Relaxed surfaces of BaSr2TiO5 (P4/ncc)

Miller indices refer to the conventional cell with roughly a = 7.1 Å, c = 11.6 Å. A slab's termination, or an adsorbate's site, needn't be the most stable one. Unless it was free, the lattice is the bulk crystal's, which may come from another functional.

A (100) slab (4 Ba, 20 O, 8 Sr and 4 Ti atoms), relaxed in RPBE with the first 24 atoms held:
36
Lattice="7.336 0 0 0 11.6568 0 0 0 23.9406" pbc="T T F"
Ba 1.834 0.041 10.136
Ti 5.502 0 10.136
O 1.834 3.281 10.136
Ti 5.502 5.828 10.136
Ba 1.834 5.869 10.136
O 1.834 9.109 10.136
O 6.708 1.151 10.903
O 4.296 6.979 10.903
O 6.268 4.678 11.342
O 4.736 10.506 11.342
Sr 4.07 2.914 11.568
Sr 6.934 8.743 11.568
Sr 0.402 2.914 12.373
Sr 3.266 8.743 12.373
O 2.6 1.151 12.598
O 1.068 6.979 12.598
O 3.04 4.678 13.038
O 0.628 10.506 13.038
Ti 1.834 0 13.804
O 5.502 2.548 13.804
Ti 1.834 5.828 13.804
Ba 5.502 5.787 13.804
O 5.502 8.376 13.804
Ba 5.502 11.616 13.804
Sr 3.226 2.982 8.338
Sr 0.442 8.81 8.338
O 4.403 4.835 9.015
O 6.601 10.663 9.015
O 4.145 1.057 9.34
O 6.859 6.886 9.34
O 0.477 4.771 14.6
O 3.191 10.6 14.6
O 0.735 0.994 14.926
O 2.933 6.822 14.926
Sr 6.894 2.847 15.603
Sr 4.11 8.675 15.603

A (100) slab with H added as an adsorbate (4 Ba, 1 H, 20 O, 8 Sr and 4 Ti atoms, net moment 0.5 μB), relaxed in RPBE with the first 22 atoms held:
37
Lattice="7.336 0 0 0 11.6568 0 0 0 23.9406" pbc="T T F"
Sr 3.226 2.982 7.088
Sr 0.442 8.81 7.088
O 4.403 4.835 7.765
O 6.601 10.663 7.765
O 4.145 1.057 8.09
O 6.859 6.886 8.09
Ba 1.834 0.041 8.886
Ti 5.502 0 8.886
O 1.834 3.281 8.886
Ti 5.502 5.828 8.886
Ba 1.834 5.869 8.886
O 1.834 9.109 8.886
O 6.708 1.151 9.653
O 4.296 6.979 9.653
O 6.268 4.678 10.092
O 4.736 10.506 10.092
Sr 4.07 2.914 10.318
Sr 6.934 8.743 10.318
Sr 0.402 2.914 11.123
Sr 3.266 8.743 11.123
O 2.6 1.151 11.348
O 1.068 6.979 11.348
O 2.782 4.66 11.611
O 0.856 10.481 11.591
Ba 5.591 0.103 12.403
Ba 5.355 5.561 12.45
O 5.671 2.77 12.623
Ti 1.818 5.859 12.578
Ti 1.866 11.64 12.56
O 5.628 8.544 12.817
H 6.546 8.593 13.135
O 3.254 10.613 13.329
O 0.479 4.919 13.485
O 3.1 6.897 13.462
O 0.664 0.941 13.59
Sr 7.07 2.896 14.476
Sr 3.888 8.756 14.615

A (100) slab (4 Ba, 20 O, 8 Sr and 4 Ti atoms), relaxed in RPBE with the first 22 atoms held:
36
Lattice="7.336 0 0 0 11.6568 0 0 0 23.9406" pbc="T T F"
Sr 3.226 2.982 7.088
Sr 0.442 8.81 7.088
O 4.403 4.835 7.765
O 6.601 10.663 7.765
O 4.145 1.057 8.09
O 6.859 6.886 8.09
Ba 1.834 0.041 8.886
Ti 5.502 0 8.886
O 1.834 3.281 8.886
Ti 5.502 5.828 8.886
Ba 1.834 5.869 8.886
O 1.834 9.109 8.886
O 6.708 1.151 9.653
O 4.296 6.979 9.653
O 6.268 4.678 10.092
O 4.736 10.506 10.092
Sr 4.07 2.914 10.318
Sr 6.934 8.743 10.318
Sr 0.402 2.914 11.123
Sr 3.266 8.743 11.123
O 2.6 1.151 11.348
O 1.068 6.979 11.348
O 2.749 4.669 11.591
O 0.916 10.496 11.588
Ba 5.362 5.799 12.358
Ba 5.642 11.619 12.356
O 5.633 2.63 12.522
O 5.37 8.458 12.534
Ti 1.889 0.003 12.59
Ti 1.778 5.832 12.592
O 0.392 4.875 13.434
O 3.273 10.702 13.43
O 0.655 0.925 13.641
O 3.011 6.755 13.641
Sr 6.907 2.868 14.363
Sr 4.09 8.698 14.369
